Relaxed point defects in PaSr2N3 (C2/m)

Each is one defect in a periodic cell, named by the atoms that it adds and removes. Nearby atoms may have rearranged, and its site needn't be the most stable one. Unless it was free, the lattice is the bulk crystal's, which may come from another functional.

One N vacancy (N29Pa10Sr20), relaxed in r2SCAN:
59
Lattice="-8.4442 0 6.0281 0 -10.9341 0 7.3614 16.4012 6.018" pbc="T T T"
N 1.153 -7.505 1.235
N 1.153 -3.429 1.235
Sr -1.059 -7.261 3.016
Sr -4.225 -5.467 3.015
Sr -1.059 -3.673 3.016
Sr 2.132 -1.866 3.039
Sr -1.087 0 3.006
Sr 2.132 1.866 3.039
Sr 2.104 5.467 3.02
N -6.503 -8.904 4.786
N -6.083 -5.467 4.795
N -3.309 -3.43 4.774
N -0.149 -2.054 4.786
N -6.503 -2.03 4.786
N -2.922 0 4.765
N 3.412 0 4.804
N -0.149 2.054 4.786
N -3.309 3.43 4.774
N 3.038 3.426 4.797
N 0.239 5.467 4.777
N 3.038 7.508 4.797
Pa -5.272 -7.286 6.024
Pa -5.272 -3.648 6.024
Pa -2.117 -1.83 6.025
Sr -5.27 0 6.005
Sr 1.029 0 5.974
Pa -2.117 1.83 6.025
Pa 1.033 3.647 6.036
Sr -2.117 5.467 6.015
Sr 4.21 5.467 6.013
Pa 1.033 7.287 6.036
Pa 4.178 9.12 6.034
Pa 4.178 12.749 6.034
N 5.426 7.506 7.241
N 5.426 14.362 7.241
N -4.113 -2.047 7.263
N -1.312 0 7.275
N -4.113 2.047 7.263
N 2.214 2.031 7.277
N -0.95 3.436 7.278
N -4.472 5.467 7.283
N 1.846 5.467 7.28
N -0.95 7.498 7.278
N 2.214 8.903 7.277
N 5.003 10.934 7.269
Sr -3.204 0 9.02
Sr -3.173 3.672 9.015
Sr -0.029 5.467 9.042
Sr -3.173 7.262 9.015
Sr 3.135 7.263 9.032
Sr -0.006 9.155 9.003
Sr -0.006 12.714 9.003
Sr 3.135 14.605 9.032
N -2.241 8.902 10.78
N -2.241 12.967 10.78
N -1.86 5.467 10.851
Pa -1.11 7.396 11.985
Sr -1.085 10.934 12.042
Pa -1.11 14.472 11.985
